Relaxed point defects in Al3Pd2 (P-3m1)

Each is one defect in a periodic cell, named by the atoms that it adds and removes. Nearby atoms may have rearranged, and its site needn't be the most stable one. Unless it was free, the lattice is the bulk crystal's, which may come from another functional.

One interstitial He atom (Al9HePd6), relaxed in r2SCAN with the lattice free:
16
Lattice="0 -7.3532 0 6.368 11.0298 0 -8.4907 -14.7063 5.1576" pbc="T T T"
Al 6.333 3.645 0.008
Al 4.21 -0.032 0.092
Pd -0.034 -4.933 0.814
Pd 2.088 -1.259 0.814
Pd 4.209 2.42 0.814
Al -2.124 -6.15 1.822
Al -0.06 -2.458 1.822
Al 2.078 1.16 1.822
He 2.088 -3.708 2.587
Al -4.271 -12.253 3.352
Al -2.133 -8.635 3.352
Al -0.069 -4.943 3.352
Pd -6.402 -13.513 4.36
Pd -4.281 -9.834 4.36
Pd -2.159 -6.16 4.36
Al -6.403 -18.415 5.082
